Relaxed structures from a DFT study of a vacancy of Ge in GeO2 (P3121)

They can include metastable forms, forms that only their symmetry keeps from distorting, and reference structures, such as a clean host or a free molecule. Many lattices were held, and may come from another functional. Learned potentials proposed many of the starting structures, and made any amorphous part.

A supercell with the defect (41 Ge and 84 O atoms), relaxed in r2SCAN:
125
Lattice="-2.4936 4.3191 -11.3491 12.4682 -4.3191 0 -9.9746 -8.6383 0" pbc="T T T"
Ge -3.647 -6.255 -11.336
Ge 1.297 2.341 -11.307
O -2.138 1.796 -11.121
O -1.28 -0.561 -11.033
O -4.72 2.156 -10.969
O -9.333 -4.728 -10.89
O -4.282 -4.707 -10.852
O 3.012 -0.391 -10.893
O -6.683 -0.264 -10.857
O 0.738 -4.691 -10.842
O 8.135 -0.755 -10.76
O -6.323 -2.927 -10.093
O -3.792 -7.339 -9.962
O -1.361 -3.148 -10.03
O 3.681 -2.937 -9.962
Ge -2.3 0.375 -9.994
O 1.3 -7.21 -9.926
O 1.199 1.412 -9.814
Ge 4.74 -4.244 -9.481
Ge -5.221 -4.143 -9.478
Ge -0.269 -4.378 -9.437
Ge -10.149 -4.215 -9.424
O -3.607 -0.737 -9.373
Ge 7.135 -0.065 -9.426
Ge 2.191 0.029 -9.395
O 3.726 -5.58 -8.99
O -1.273 -5.711 -8.936
O 1.17 -1.279 -8.853
O -6.218 -5.406 -8.782
O 6.004 -1.241 -8.816
O -11.241 -5.373 -8.744
O -1.672 0.625 -8.375
O -4.128 -3.424 -8.325
O -1.722 -8.316 -8.12
O -9.024 -3.877 -8.126
O 3.34 0.444 -8.137
O 0.702 -3.933 -8.045
O 5.673 -3.883 -8.036
Ge -3.504 -1.823 -7.956
Ge -1.077 -6.788 -7.567
Ge 3.967 -6.62 -7.592
Ge -6.066 -6.645 -7.55
Ge 1.338 -2.393 -7.509
Ge -1.054 2.025 -7.543
Ge 6.209 -2.323 -7.446
O -1.912 -2.226 -7.306
O 0.592 -6.972 -7.064
O -4.387 -6.851 -7.098
O -6.832 -2.511 -7.125
O 7.909 -2.526 -7.076
O 2.995 -2.63 -7.002
O 0.54 1.547 -6.991
O -4.372 -1.292 -6.496
O -1.885 -6.117 -6.159
O 3.082 -6.008 -6.203
O -6.918 -6.228 -6.069
O 0.526 -1.794 -6.073
O 10.492 -1.802 -6.132
O 5.379 -1.682 -6.037
Ge 6.553 -6.098 -5.819
Ge -3.552 -6.288 -5.659
Ge 1.431 -6.275 -5.682
Ge 8.812 -1.955 -5.686
Ge -1.188 -1.901 -5.742
Ge -8.582 -6.472 -5.582
Ge 3.733 -2.036 -5.517
O 3.206 -9.208 -5.244
O -1.767 -9.04 -5.152
O -4.099 -4.706 -5.162
O 5.817 -4.63 -5.2
O 0.814 -4.728 -5.133
O -1.69 -0.34 -5.137
O 2.921 -0.63 -4.888
O -1.407 -3.088 -4.451
O -5.993 -2.849 -4.422
O -3.84 -7.383 -4.319
O 1.297 -7.364 -4.312
O 8.636 -3.023 -4.302
O 3.637 -3.19 -4.207
O -8.866 -7.436 -4.134
Ge 2.255 -8.748 -3.851
Ge -2.806 -8.689 -3.776
Ge 4.789 -4.434 -3.79
Ge -0.32 -4.332 -3.849
Ge 9.741 -4.27 -3.776
Ge -5.105 -4.226 -3.811
O 3.829 -5.833 -3.364
O -1.301 -5.715 -3.387
Ge 2.042 -0.131 -3.438
O 1.152 -9.965 -3.251
O -6.245 -5.473 -3.325
O 6.138 -1.37 -3.265
O -3.699 -1.328 -3.31
O 3.366 -8.467 -2.515
O 0.951 -1.2 -2.548
O -1.831 -8.274 -2.379
O 5.735 -4.004 -2.372
O -4.157 -3.844 -2.369
O -6.7 -8.171 -2.343
O 0.494 -3.939 -2.346
O 10.669 -3.904 -2.343
Ge 3.985 -6.921 -2.001
Ge -1.13 -6.728 -1.959
Ge -6.104 -6.577 -1.963
Ge 1.367 -11.01 -1.855
Ge 6.314 -2.427 -1.872
Ge -3.691 -2.244 -1.815
O 0.526 -7.068 -1.494
O -4.43 -6.762 -1.491
O 5.637 -7.046 -1.447
Ge 1.098 -2.586 -1.409
O 7.98 -2.608 -1.373
O 3.02 -11.268 -1.341
O 2.851 -2.736 -1.227
O -2.071 -2.407 -1.01
O 3.141 -6.379 -0.58
O -1.923 -5.971 -0.584
O -6.934 -5.91 -0.561
O 7.86 -5.78 -0.552
O 0.522 -10.368 -0.454
O 5.438 -1.764 -0.501
Ge 1.467 -6.527 -0.12
Ge -3.596 -6.135 -0.083
Ge 3.905 -10.534 -0.012
Ge 6.253 -6.214 -0.022
